Relaxed point defects in TbIrSe3 (Pnma)

Each is one defect in a periodic cell, named by the atoms that it adds and removes. Nearby atoms may have rearranged, and its site needn't be the most stable one. Unless it was free, the lattice is the bulk crystal's, which may come from another functional.

One interstitial Ir atom (Ir13Se36Tb12, charge +4, atomic moments summing to 0.8 μB), loosely relaxed in r2SCAN+rVV10:
61
Lattice="-7.2291 0 6.2217 0 -9.2637 6.2217 7.2291 9.2637 6.2217" pbc="T T T"
Ir 0.081 0.059 3.071
Se 0.384 -2.314 4.048
Se 2.423 0.423 3.98
Se 2.362 4.189 4.05
Se -1.246 0.13 5.179
Se -1.374 -5.059 5.281
Se -3.369 -2.239 5.282
Tb 1.045 2.282 5.694
Ir -3.842 0.157 6.031
Ir 3.595 0.023 6.207
Ir -3.673 -4.521 6.282
Ir 3.564 4.662 6.256
Tb -0.889 -2.387 6.632
Tb 6.34 6.929 6.627
Ir -1.802 1.745 6.828
Se 1.205 5.051 7.125
Se 1.185 -4.219 7.182
Se -5.851 -0.659 7.206
Se 1.299 -0.53 7.156
Se 3.349 2.337 7.168
Se -4.088 2.427 7.284
Se -0.242 -6.957 8.312
Se -2.176 -0.291 8.297
Se -0.046 2.269 8.437
Se 4.919 5.079 8.422
Se 4.943 8.779 8.364
Se -2.269 -4.162 8.462
Tb 2.757 6.905 8.845
Tb -4.406 -2.375 8.976
Tb 2.714 -2.336 8.954
Ir 0.052 -4.72 9.369
Ir -7.191 -4.64 9.385
Ir 0.041 -0.062 9.403
Ir -0.022 4.598 9.361
Tb -2.733 -7.068 9.607
Tb 4.446 2.324 9.8
Tb -2.674 2.375 9.836
Se 0.319 6.919 10.243
Se -4.858 -5.034 10.308
Se 2.333 0.451 10.305
Se 2.304 4.229 10.311
Se 0.307 -2.392 10.369
Se 3.911 -2.292 11.538
Se 5.972 0.431 11.504
Se -1.282 0.468 11.538
Se -1.531 -5.4 11.589
Se -3.226 -2.301 11.583
Se -1.294 4.2 11.567
Tb -6.467 -6.851 11.799
Tb 0.858 2.333 12.063
Ir 3.642 0.035 12.441
Ir -3.735 -4.54 12.577
Tb -0.845 -2.22 13.01
Se 1.315 -0.443 13.348
Se 3.303 2.376 13.331
Se 1.256 5.065 13.42
Se -2.409 -0.386 14.648
Se -2.327 -4.135 14.685
Se -0.344 2.304 14.668
Ir -0.042 -0.056 15.508
Se 2.231 0.474 16.354

One interstitial Ir atom (Ir13Se36Tb12, charge +2, atomic moments summing to 0.9 μB), loosely relaxed in r2SCAN+rVV10:
61
Lattice="-7.2291 0 6.2217 0 -9.2637 6.2217 7.2291 9.2637 6.2217" pbc="T T T"
Ir 0.07 0.033 3.045
Se 0.4 -2.32 4.016
Se 2.416 0.433 3.963
Se 2.353 4.16 4.081
Se -1.291 0.154 5.155
Se -1.356 -5.081 5.287
Se -3.352 -2.259 5.254
Tb 1.031 2.245 5.759
Ir -3.805 0.148 5.955
Ir 3.601 0.027 6.191
Ir -3.662 -4.546 6.279
Ir 3.575 4.688 6.274
Tb -0.877 -2.373 6.584
Tb 6.363 6.952 6.629
Ir -1.792 1.756 6.862
Se 1.172 -4.234 7.209
Se -5.846 -0.604 7.161
Se 1.3 -0.54 7.179
Se 3.356 2.349 7.158
Se -4.11 2.433 7.25
Se 1.195 5.043 7.15
Se -0.312 -6.968 8.318
Se -2.131 -0.323 8.282
Se -2.251 -4.111 8.443
Se 4.935 5.099 8.423
Se 4.941 8.776 8.362
Se -0.015 2.268 8.485
Tb 2.754 6.907 8.828
Tb -4.398 -2.334 8.936
Tb 2.699 -2.36 8.966
Ir -7.182 -4.664 9.386
Ir 0.032 -4.746 9.411
Ir 0.036 -0.077 9.44
Ir -0.024 4.613 9.402
Tb -2.755 -7.094 9.672
Tb 4.449 2.324 9.78
Tb -2.652 2.371 9.785
Se 0.335 6.936 10.243
Se -4.854 -5.05 10.325
Se 2.335 0.479 10.329
Se 2.318 4.238 10.312
Se 0.311 -2.411 10.395
Se 3.93 -2.277 11.534
Se 5.959 0.445 11.491
Se -1.286 0.483 11.544
Se -1.529 -5.386 11.606
Se -3.249 -2.29 11.562
Se -1.31 4.187 11.573
Tb -6.442 -6.881 11.852
Tb 0.865 2.346 12.047
Ir 3.649 0.048 12.442
Ir -3.728 -4.528 12.599
Tb -0.872 -2.212 13.002
Se 1.301 -0.451 13.337
Se 3.295 2.374 13.36
Se 1.27 5.079 13.43
Se -2.435 -0.406 14.633
Se -0.352 2.302 14.64
Se -2.316 -4.118 14.697
Ir -0.076 -0.045 15.492
Se 2.218 0.441 16.301

Se in place of one Tb atom (Ir12Se37Tb11, charge +1), loosely relaxed in r2SCAN+rVV10:
60
Lattice="-7.2291 0 6.2217 0 -9.2637 6.2217 7.2291 9.2637 6.2217" pbc="T T T"
Ir 0.092 -0.046 3.111
Se 0.39 -2.334 4.064
Se 2.138 0.697 4.233
Se 2.146 3.936 4.253
Se -1.265 -5.092 5.254
Se -3.22 -2.304 5.279
Se -1.258 0.507 5.263
Se 0.795 2.413 6.034
Ir -3.584 -4.616 6.208
Ir -3.567 0.005 6.202
Ir 3.615 4.634 6.169
Tb -0.835 -2.295 6.683
Tb 6.385 6.972 6.653
Se 3.213 2.325 7.029
Se 1.319 -4.206 7.134
Se -3.921 2.332 7.124
Se -5.868 -0.512 7.178
Se 1.332 -0.55 7.186
Se 1.304 5.14 7.179
Se -0.273 -6.954 8.4
Se -2.261 -4.225 8.379
Se -2.41 -0.426 8.422
Se -0.341 2.32 8.414
Se 4.918 5.089 8.368
Se 4.945 8.839 8.406
Tb -4.467 -2.47 8.849
Tb 2.759 -2.287 8.897
Tb 2.79 7.007 8.91
Ir 0.108 -4.581 9.325
Ir -0.027 0.009 9.306
Ir -0.024 4.645 9.308
Tb -2.74 -6.975 9.723
Tb -2.808 2.28 9.763
Tb 4.446 2.342 9.755
Se -4.903 -8.825 10.247
Se -4.903 -5.127 10.274
Se 0.346 -2.286 10.275
Se 2.324 0.455 10.267
Se 2.319 4.207 10.258
Se 0.335 6.953 10.251
Se -1.275 -5.126 11.454
Se -3.254 -2.297 11.451
Se 3.962 -2.321 11.49
Se -1.268 0.419 11.497
Se 5.922 0.494 11.473
Se -1.289 4.18 11.482
Tb -6.361 -6.979 12.011
Tb 0.862 2.311 11.982
Ir -3.572 -4.586 12.447
Ir -3.622 0.037 12.351
Ir 3.624 -0.03 12.446
Tb -0.881 -2.352 12.895
Se 3.281 2.31 13.342
Se 1.278 5.044 13.319
Se 1.284 -0.481 13.36
Se -2.341 -0.416 14.571
Se -0.368 2.317 14.584
Se -2.399 -4.224 14.662
Ir -0.013 -0.009 15.521
Ir 0.019 4.649 15.515

Se in place of one Tb atom (Ir12Se37Tb11, charge -1), loosely relaxed in r2SCAN+rVV10:
60
Lattice="-7.2291 0 6.2217 0 -9.2637 6.2217 7.2291 9.2637 6.2217" pbc="T T T"
Ir 0.057 -0.06 3.106
Se 2.305 4.281 3.982
Se 0.375 -2.347 4.08
Se 2.109 0.776 4.236
Se -1.36 -5.18 5.22
Se -3.224 -2.306 5.311
Se -1.237 0.445 5.28
Se 0.838 2.055 6.145
Ir 3.57 4.582 6.123
Ir -3.621 -4.612 6.248
Ir -3.588 0.022 6.169
Tb -0.822 -2.25 6.723
Tb 6.388 6.977 6.679
Se 3.167 2.308 6.966
Se 1.222 -4.246 7.119
Se -3.929 2.361 7.088
Se -5.873 -0.524 7.179
Se 1.405 5.292 7.23
Se 1.465 -0.752 7.258
Se 4.894 5.105 8.345
Se -0.315 -6.978 8.425
Se -2.296 -4.155 8.374
Se -2.451 -0.369 8.417
Se -0.329 2.303 8.424
Se 4.922 8.854 8.414
Tb -4.486 -2.458 8.837
Tb 2.809 -2.475 8.977
Tb 2.778 7.065 8.957
Ir -0.031 -0.036 9.266
Ir 0.031 4.615 9.294
Ir 7.206 4.634 9.321
Ir -0.018 -4.651 9.352
Tb 4.406 2.28 9.707
Tb -2.722 -6.95 9.804
Tb -2.836 2.37 9.751
Se -4.94 -8.766 10.247
Se 0.307 -2.322 10.247
Se -4.923 -5.119 10.267
Se 2.286 0.461 10.278
Se 2.335 4.197 10.274
Se 0.318 6.944 10.251
Se -3.241 -2.288 11.387
Se -1.292 0.495 11.43
Se -1.274 -5.142 11.525
Se 3.975 -2.311 11.55
Se 5.907 0.477 11.474
Se -1.277 4.211 11.477
Tb -6.391 -6.947 12.028
Tb 0.86 2.327 11.986
Ir -3.626 0.011 12.316
Ir -3.598 -4.551 12.394
Ir 3.598 -0.002 12.472
Tb -0.87 -2.36 12.844
Se 1.235 -0.417 13.342
Se 1.243 5.032 13.339
Se 3.259 2.324 13.406
Se -2.357 -0.474 14.544
Se -2.288 -4.23 14.587
Se -0.405 2.31 14.578
Ir -0.039 -0.014 15.514

Se in place of one Tb atom (Ir12Se37Tb11, charge -3), loosely relaxed in r2SCAN+rVV10:
60
Lattice="-7.2291 0 6.2217 0 -9.2637 6.2217 7.2291 9.2637 6.2217" pbc="T T T"
Ir -0.042 -0.038 3.124
Se 2.312 0.304 3.928
Se 2.28 4.215 3.965
Se 0.321 -2.335 4.078
Se -1.391 -5.221 5.213
Se -3.184 -2.312 5.321
Se -1.249 0.524 5.307
Se 0.865 2.35 6.116
Ir 3.618 4.603 6.052
Ir -3.581 -0.013 6.203
Ir -3.62 -4.597 6.264
Tb -0.779 -2.188 6.74
Tb 6.354 6.952 6.707
Se 3.187 2.319 6.852
Se 1.215 -4.228 7.109
Se -5.968 -0.486 7.142
Se -3.935 2.33 7.127
Se 1.485 -0.641 7.222
Se 1.477 5.294 7.236
Se 4.884 5.071 8.341
Se -0.343 -6.968 8.404
Se -2.312 -4.078 8.359
Se -2.344 -0.358 8.419
Se 4.871 8.8 8.397
Se -0.329 2.324 8.492
Tb 2.796 -2.467 8.933
Tb -4.492 -2.303 8.887
Tb 2.746 7.036 9.025
Ir -0.031 -4.632 9.329
Ir 0.03 -0.004 9.294
Ir 0.056 4.655 9.303
Ir 7.192 4.646 9.352
Tb 4.418 2.293 9.625
Tb -2.716 -6.937 9.823
Tb -2.887 2.297 9.838
Se 0.335 -2.315 10.246
Se -4.915 -8.765 10.285
Se -4.907 -5.102 10.291
Se 2.329 0.466 10.273
Se 2.336 4.175 10.294
Se 0.289 6.97 10.297
Se -3.199 -2.312 11.444
Se -1.237 4.16 11.445
Se -1.246 -5.126 11.534
Se 3.982 -2.294 11.5
Se -1.218 0.443 11.464
Se 5.868 0.528 11.474
Tb -6.391 -6.953 12.024
Tb 0.899 2.316 12.001
Ir -3.592 0.044 12.258
Ir -3.588 -4.585 12.431
Ir 3.577 0.008 12.468
Tb -0.825 -2.426 12.885
Se 1.256 -0.457 13.399
Se 3.269 2.332 13.438
Se 1.257 5.067 13.383
Se -2.318 -0.503 14.519
Se -2.298 -4.276 14.635
Se -0.363 2.32 14.586
Ir -0.041 0.014 15.561

Se in place of one Tb atom (Ir12Se37Tb11, charge -2, atomic moments summing to 0.9 μB), loosely relaxed in r2SCAN+rVV10:
60
Lattice="-7.2291 0 6.2217 0 -9.2637 6.2217 7.2291 9.2637 6.2217" pbc="T T T"
Ir -0.033 -0.021 3.138
Se 2.325 0.325 3.945
Se 2.275 4.169 4.015
Se 0.318 -2.333 4.07
Se -1.392 -5.23 5.208
Se -3.195 -2.323 5.315
Se -1.265 0.509 5.307
Ir 3.618 4.621 6.11
Ir -3.587 -0.026 6.19
Se 0.835 2.391 6.19
Ir -3.613 -4.603 6.267
Tb -0.798 -2.206 6.73
Tb 6.362 6.958 6.694
Se 3.185 2.329 6.921
Se 1.21 -4.241 7.112
Se -3.93 2.329 7.103
Se 1.482 -0.685 7.22
Se -5.963 -0.482 7.153
Se 1.463 5.33 7.241
Se 4.885 5.087 8.349
Se -0.351 -6.958 8.409
Se -2.314 -4.099 8.377
Se -2.342 -0.353 8.399
Se -0.237 2.317 8.405
Se 4.891 8.818 8.402
Tb 2.795 -2.503 8.941
Tb -4.49 -2.299 8.892
Tb 2.764 7.062 9.009
Ir -0.027 -4.623 9.334
Ir 0.043 -0.012 9.258
Ir 0.072 4.642 9.284
Ir 7.194 4.643 9.34
Tb 4.419 2.274 9.654
Tb -2.73 -6.936 9.83
Tb -2.865 2.3 9.777
Se 0.331 -2.306 10.24
Se -4.933 -8.766 10.278
Se -4.922 -5.095 10.287
Se 2.327 0.46 10.277
Se 2.343 4.167 10.295
Se 0.298 6.951 10.278
Se -1.241 0.468 11.436
Se -1.253 4.133 11.43
Se -1.266 -5.098 11.529
Se -3.215 -2.297 11.456
Se 3.982 -2.297 11.506
Se 5.891 0.492 11.48
Tb -6.398 -6.952 12.028
Tb 0.906 2.32 12.016
Ir -3.604 0.052 12.299
Ir -3.601 -4.575 12.429
Ir 3.591 0.009 12.466
Tb -0.834 -2.395 12.881
Se 1.254 -0.438 13.379
Se 3.283 2.33 13.434
Se 1.26 5.074 13.38
Se -2.335 -0.506 14.529
Se -2.289 -4.284 14.62
Se -0.375 2.315 14.581
Ir -0.042 -0.001 15.54

Se in place of one Ir atom (Ir11Se37Tb12, charge +1), loosely relaxed in r2SCAN+rVV10:
60
Lattice="-7.2291 0 6.2217 0 -9.2637 6.2217 7.2291 9.2637 6.2217" pbc="T T T"
Se -0.075 -0.315 2.958
Se 2.329 4.211 4.026
Se 0.399 -2.512 4.074
Se 2.395 0.528 4.148
Se -1.368 0.511 5.233
Se -1.317 -5.131 5.316
Se -3.25 -2.349 5.265
Tb 0.875 2.345 5.78
Ir 3.579 4.606 6.219
Ir -3.555 -0.057 6.252
Tb 6.332 6.962 6.558
Tb -0.851 -2.228 6.657
Se -5.881 -0.512 7.003
Se 1.339 -0.443 7.074
Se 3.312 2.298 7.145
Se 1.298 -4.122 7.193
Se -3.947 2.276 7.174
Se 1.261 5.052 7.159
Se -2.27 -4.11 8.324
Se 4.973 5.165 8.33
Se -0.31 -6.958 8.438
Se -2.32 -0.388 8.433
Se -0.333 2.246 8.364
Se 4.636 8.917 8.381
Tb -4.385 -2.321 8.87
Tb 2.752 -2.302 8.888
Tb 2.712 6.841 8.901
Ir 0.053 -0.1 9.244
Ir -0.007 4.534 9.342
Ir -0.019 -4.66 9.359
Ir 7.198 4.488 9.376
Tb -2.761 -6.863 9.759
Tb -2.723 2.346 9.782
Tb 4.487 2.292 9.755
Se -4.896 -5.046 10.23
Se 2.347 4.195 10.227
Se 0.317 6.874 10.248
Se -4.938 -8.724 10.337
Se 0.344 -2.354 10.269
Se 2.243 0.58 10.297
Se -1.223 0.498 11.449
Se -1.287 -5.062 11.536
Se -3.277 -2.343 11.49
Se 3.896 -2.335 11.488
Se 5.95 0.451 11.494
Se -1.292 4.211 11.534
Tb 0.864 2.405 12.038
Tb -6.383 -6.902 12.068
Ir -3.643 -4.698 12.42
Ir -3.502 -0.011 12.429
Ir 3.605 -0.023 12.399
Ir 3.578 4.598 12.419
Tb -0.878 -2.285 12.864
Se 1.308 -0.542 13.378
Se 3.275 2.303 13.373
Se 1.288 5.121 13.431
Se -2.299 -4.162 14.564
Se -0.34 2.225 14.609
Se -2.326 -0.447 14.658
Ir 0.029 -0.079 15.533

Se in place of one Ir atom (Ir11Se37Tb12, charge -1), loosely relaxed in r2SCAN+rVV10:
60
Lattice="-7.2291 0 6.2217 0 -9.2637 6.2217 7.2291 9.2637 6.2217" pbc="T T T"
Se -0.454 -0.94 2.579
Se 2.319 4.256 4.032
Se 0.342 -2.602 4.17
Se 2.378 0.434 4.15
Se -1.502 -5.418 5.195
Se -3.217 -2.262 5.21
Se -1.343 0.434 5.237
Tb 0.782 2.251 5.636
Tb 0.711 -6.867 6.18
Ir -3.612 -4.541 6.22
Ir -3.576 0.059 6.195
Ir 3.646 4.693 6.215
Tb -0.876 -2.001 6.711
Se -5.813 -0.524 7.048
Se 3.286 2.365 7.05
Se 1.262 4.922 7.022
Se 1.175 -4.107 7.134
Se 1.416 -0.43 7.098
Se -3.935 2.353 7.191
Se 5.171 5.225 8.247
Se -2.268 -3.946 8.292
Se -0.348 2.291 8.341
Se -2.382 -0.304 8.441
Se 4.367 9.003 8.48
Se -0.177 -6.99 8.839
Tb 2.85 6.622 8.759
Tb 2.756 -2.351 8.864
Tb -4.446 -2.245 8.929
Ir 0.022 -0.043 9.23
Ir -0.087 -4.565 9.335
Ir 0.111 4.588 9.259
Ir -7.222 -4.844 9.476
Tb 4.506 2.063 9.592
Tb -2.755 2.293 9.814
Tb -2.772 -6.97 9.899
Se 2.229 0.583 10.241
Se 2.447 4.137 10.215
Se 0.519 6.896 10.173
Se -4.832 -4.969 10.281
Se 0.349 -2.284 10.253
Se -5.127 -8.452 10.515
Se -1.239 4.176 11.428
Se -1.343 -5.032 11.523
Se -3.256 -2.276 11.527
Se 3.865 -2.239 11.493
Se -1.134 0.485 11.476
Se 5.92 0.409 11.587
Tb 0.955 2.471 12.014
Ir -3.426 0.055 12.416
Ir 3.478 0.094 12.41
Ir -3.663 -4.592 12.488
Tb -0.805 6.948 12.576
Tb -0.841 -2.35 12.867
Se 3.322 2.414 13.438
Se 1.358 -0.695 13.49
Se 1.31 5.126 13.481
Se -2.295 -4.207 14.647
Se -2.26 -0.563 14.624
Se -0.269 2.201 14.566
Ir 0.061 -0.072 15.55

Se in place of one Ir atom (Ir11Se37Tb12, charge -3), relaxed in r2SCAN+rVV10:
60
Lattice="-7.2291 0 6.2217 0 -9.2637 6.2217 7.2291 9.2637 6.2217" pbc="T T T"
Se -0.243 -1.38 2.98
Se 2.287 4.307 4.071
Se 2.366 0.589 4.176
Se 0.493 -2.904 4.545
Se -3.175 -2.223 5.239
Se -1.487 -5.495 5.284
Se -1.248 0.42 5.313
Tb 0.732 2.355 5.62
Ir -3.589 0.127 6.074
Ir -3.62 -4.511 6.242
Ir 3.574 4.746 6.241
Tb 6.462 7.047 6.546
Tb -0.909 -2.04 6.863
Se 1.44 -0.501 7.111
Se -5.769 -0.345 7.056
Se 3.225 2.415 7.052
Se 1.201 5.008 7.091
Se 1.137 -4.185 7.217
Se -3.901 2.422 7.208
Se 4.693 8.869 8.045
Se -0.386 2.314 8.302
Se 5.156 5.169 8.318
Se -2.417 -3.893 8.388
Se -2.47 -0.241 8.397
Se -0.142 -6.934 8.778
Tb 2.893 6.78 8.813
Tb 2.736 -2.408 8.866
Tb -4.703 -2.009 9
Ir -0.04 -0.011 9.17
Ir 0.105 4.557 9.348
Ir -0.162 -4.516 9.369
Ir -7.142 -5.001 9.596
Tb 4.482 2.134 9.582
Tb -2.699 -7.272 9.772
Tb -2.746 2.387 9.82
Se 2.09 0.78 10.162
Se 2.477 4.242 10.217
Se 0.481 6.881 10.206
Se -5.095 -8.613 10.259
Se 0.315 -2.234 10.251
Se -4.81 -5.348 10.501
Se -1.524 -5.199 11.424
Se 5.948 0.382 11.396
Se -3.251 -2.228 11.494
Se 3.919 -2.204 11.453
Se -1.146 0.577 11.45
Se -1.252 4.285 11.525
Tb 0.958 2.609 12.012
Ir 3.45 0.171 12.212
Tb -6.411 -6.971 12.275
Ir -3.432 0.118 12.393
Ir -3.628 -4.49 12.601
Tb -0.866 -2.195 12.867
Se 1.42 -0.729 13.362
Se 3.336 2.412 13.384
Se 1.377 5.168 13.599
Se -0.309 2.156 14.499
Se -2.376 -0.494 14.61
Se -2.222 -4.088 14.677
Ir 0.013 -0.16 15.401

Se in place of one Ir atom (Ir11Se37Tb12, charge -2, atomic moments summing to 0.8 μB), relaxed in r2SCAN+rVV10:
60
Lattice="-7.2291 0 6.2217 0 -9.2637 6.2217 7.2291 9.2637 6.2217" pbc="T T T"
Se -0.276 -1.193 2.874
Se 2.299 4.284 4.064
Se 2.384 0.487 4.163
Se 0.458 -2.78 4.425
Se -3.194 -2.226 5.231
Se -1.516 -5.463 5.251
Se -1.29 0.412 5.273
Tb 0.761 2.289 5.628
Tb 0.776 -6.907 6.095
Ir -3.594 0.117 6.094
Ir -3.631 -4.502 6.238
Ir 3.606 4.751 6.237
Tb 6.409 7.06 6.512
Tb -0.895 -2.023 6.816
Se 3.264 2.407 7.038
Se 1.423 -0.452 7.095
Se -5.779 -0.435 7.07
Se 1.229 4.958 7.063
Se 1.147 -4.16 7.18
Se -3.923 2.393 7.203
Se 4.568 8.905 8.167
Se -2.335 -3.937 8.348
Se -0.376 2.309 8.322
Se 5.166 5.21 8.308
Se -2.441 -0.271 8.402
Se -0.14 -6.967 8.801
Tb 2.743 -2.391 8.849
Tb 2.863 6.714 8.803
Tb -4.534 -2.177 8.981
Ir -0.017 -0.032 9.187
Ir 0.112 4.592 9.314
Ir -0.108 -4.541 9.358
Ir -7.185 -4.929 9.56
Tb 4.478 2.095 9.583
Tb -2.726 -7.157 9.808
Tb -2.752 2.338 9.829
Se 2.107 0.75 10.182
Se 2.463 4.208 10.225
Se 0.487 6.898 10.225
Se 0.334 -2.255 10.255
Se -5.125 -8.511 10.374
Se -4.793 -5.138 10.382
Se -1.443 -5.138 11.479
Se -3.245 -2.248 11.535
Se 3.889 -2.197 11.451
Se 5.935 0.415 11.466
Se -1.134 0.538 11.46
Se -1.255 4.256 11.483
Tb 0.939 2.58 12.022
Ir 3.432 0.16 12.255
Ir -3.413 0.093 12.403
Ir -3.655 -4.531 12.579
Tb -0.842 -2.291 12.881
Se 1.391 -0.72 13.414
Se 3.321 2.424 13.401
Se 1.322 5.17 13.55
Se -0.3 2.181 14.534
Se -2.326 -0.533 14.617
Se -2.275 -4.166 14.691
Ir 0.038 -0.121 15.469

Tb in place of one Se atom (Ir12Se35Tb13, charge +1), relaxed in r2SCAN+rVV10:
60
Lattice="-7.2291 0 6.2217 0 -9.2637 6.2217 7.2291 9.2637 6.2217" pbc="T T T"
Ir 0.028 -4.552 3.104
Ir -0.197 -0.052 3.188
Se 0.37 -2.265 4.098
Se 2.184 3.872 4.177
Se -1.337 -5.212 5.181
Se -3.252 -2.264 5.306
Se -1.299 0.39 5.371
Tb 0.756 2.239 6.036
Ir -3.637 0.067 6.224
Ir 3.629 4.654 6.175
Ir -3.558 -4.557 6.258
Tb -0.86 -2.272 6.723
Tb 6.314 6.965 6.756
Se 1.385 -0.531 7.026
Se 3.374 2.33 7.009
Se 1.254 -4.19 7.138
Se -3.816 2.404 7.191
Se 1.271 5.079 7.169
Se -5.861 -0.682 7.331
Se 4.711 8.755 8.272
Se -0.225 -6.981 8.425
Se -2.25 -4.293 8.416
Se -2.495 -0.47 8.442
Se 4.865 5.006 8.432
Se -0.327 2.381 8.501
Tb -4.449 -2.695 8.879
Tb 2.824 -2.202 8.867
Tb 2.701 6.902 8.945
Ir 0.06 -4.598 9.317
Ir -0.112 0.025 9.274
Tb -4.943 0.909 9.445
Ir 0.029 4.723 9.422
Tb -2.718 -7.027 9.721
Tb 4.494 2.164 9.66
Tb -2.5 2.667 10.042
Se 2.259 0.436 10.138
Se 0.354 -2.294 10.191
Se -4.882 -8.787 10.299
Se 2.327 4.114 10.349
Se -4.921 -5.151 10.367
Se 0.367 6.994 10.403
Se -3.291 -2.191 11.404
Se -1.345 0.427 11.441
Se -1.343 -5.14 11.47
Se 3.937 -2.291 11.472
Se 5.945 0.405 11.619
Se -1.178 4.343 11.662
Ir -3.793 0.243 11.947
Tb -6.35 -6.984 12.02
Tb 0.915 2.23 12.071
Ir 3.491 0.028 12.354
Ir -3.627 -4.48 12.501
Tb -0.883 -2.318 12.815
Se 1.27 4.968 13.321
Se 1.245 -0.504 13.425
Se 3.352 2.339 13.35
Se -2.169 -0.442 14.58
Se -2.325 -4.091 14.69
Se -0.249 2.324 14.687
Ir -0.002 0.01 15.712

Tb in place of one Se atom (Ir12Se35Tb13, charge +3), relaxed in r2SCAN+rVV10:
60
Lattice="-7.2291 0 6.2217 0 -9.2637 6.2217 7.2291 9.2637 6.2217" pbc="T T T"
Ir 0.01 -0.058 3.112
Se 2.271 4.188 4.049
Se 0.371 -2.342 4.082
Se 2.267 0.54 4.066
Se -1.29 -5.098 5.207
Se -3.214 -2.436 5.195
Se -1.445 0.477 5.179
Tb 0.868 2.331 5.844
Ir -3.789 -0.199 6.212
Ir 3.658 4.674 6.188
Tb -0.9 -2.192 6.666
Tb 6.373 6.976 6.67
Tb -2.599 2.292 6.98
Se 1.285 -0.451 7.117
Se -6.034 -0.351 7.116
Se 3.322 2.333 7.113
Se 1.271 5.01 7.088
Se 1.138 -4.225 7.163
Se -2.314 -4.072 8.308
Se -0.086 -6.97 8.413
Se 4.96 5.063 8.365
Se 4.882 8.821 8.37
Se -2.429 -0.226 8.458
Se -0.332 2.317 8.603
Tb 2.784 6.863 8.849
Tb 2.747 -2.358 8.856
Tb -4.45 -2.191 8.959
Ir -7.154 -4.625 9.3
Ir -0.004 -0.086 9.332
Ir 0.014 4.724 9.32
Tb -2.648 -6.892 9.444
Ir -0.061 -4.651 9.381
Tb 4.504 2.318 9.709
Se 2.336 0.403 10.22
Se 2.296 4.139 10.222
Se -4.889 -8.693 10.33
Se -4.908 -5.177 10.332
Se 0.343 -2.356 10.281
Se 0.411 6.992 10.286
Tb -2.756 2.357 10.435
Se 4.002 -2.326 11.439
Se 5.933 0.503 11.425
Se -1.447 -5.074 11.484
Se -3.222 -2.258 11.516
Se -1.198 0.311 11.565
Se -1.146 4.329 11.572
Tb -6.409 -6.928 11.977
Tb 0.893 2.263 11.983
Ir 3.58 4.581 12.334
Ir 3.625 -0.058 12.37
Ir -3.59 -0.002 12.398
Ir -3.826 -4.507 12.484
Tb -0.839 -2.385 12.945
Se 3.293 2.272 13.258
Se 1.357 -0.549 13.378
Se 1.427 5.272 13.44
Se -2.283 -0.504 14.593
Se -0.271 2.315 14.587
Se -2.442 -4.403 14.712
Ir 0.095 -0.003 15.542

Tb in place of one Se atom (Ir12Se35Tb13, charge +5), loosely relaxed in r2SCAN+rVV10:
60
Lattice="-7.2291 0 6.2217 0 -9.2637 6.2217 7.2291 9.2637 6.2217" pbc="T T T"
Ir 0.007 -0.046 3.113
Se 0.355 -2.313 4.103
Se 2.259 0.476 4.088
Se 2.264 4.166 4.076
Se -3.195 -2.402 5.084
Se -1.29 -5.051 5.216
Se -1.464 0.506 5.183
Tb 0.878 2.304 5.843
Ir 3.638 4.686 6.198
Ir -3.723 -0.322 6.301
Tb -0.927 -2.226 6.666
Tb 6.361 6.941 6.668
Tb -2.649 2.316 6.92
Se 1.249 -0.471 7.13
Se -5.985 -0.411 7.148
Se 3.359 2.309 7.106
Se 1.248 4.993 7.069
Se 1.217 -4.202 7.154
Se -2.308 -4.089 8.321
Se 4.889 8.803 8.337
Se 0.046 -6.949 8.392
Se 4.958 5.022 8.394
Se -2.456 -0.284 8.49
Se -0.403 2.316 8.552
Tb 2.755 6.849 8.773
Tb -4.502 -2.309 8.906
Tb 2.727 -2.287 8.914
Tb -2.578 -6.919 9.346
Ir -7.12 -4.584 9.347
Ir -0.008 -4.586 9.349
Ir -0.044 -0.097 9.322
Ir 0.004 4.731 9.283
Tb 4.473 2.301 9.741
Se 2.281 0.435 10.229
Se 2.263 4.136 10.248
Se 0.331 -2.331 10.326
Se 0.414 6.97 10.281
Se -4.838 -8.743 10.383
Se -4.846 -5.102 10.399
Tb -2.797 2.321 10.452
Se -1.468 -5.112 11.432
Se -3.149 -2.217 11.414
Se 5.943 0.435 11.433
Se 3.973 -2.324 11.467
Se -1.187 4.313 11.536
Se -1.215 0.314 11.583
Tb -6.519 -6.962 11.844
Tb 0.871 2.292 12.059
Ir 3.622 -0.046 12.342
Ir 3.577 4.724 12.34
Ir -3.641 -0.074 12.437
Ir -3.73 -4.294 12.566
Tb -0.831 -2.352 12.987
Se 3.374 2.332 13.167
Se 1.356 -0.491 13.373
Se 1.35 5.147 13.377
Se -2.288 -0.48 14.638
Se -2.435 -4.335 14.728
Se -0.237 2.323 14.685
Ir 0.131 -0.027 15.565
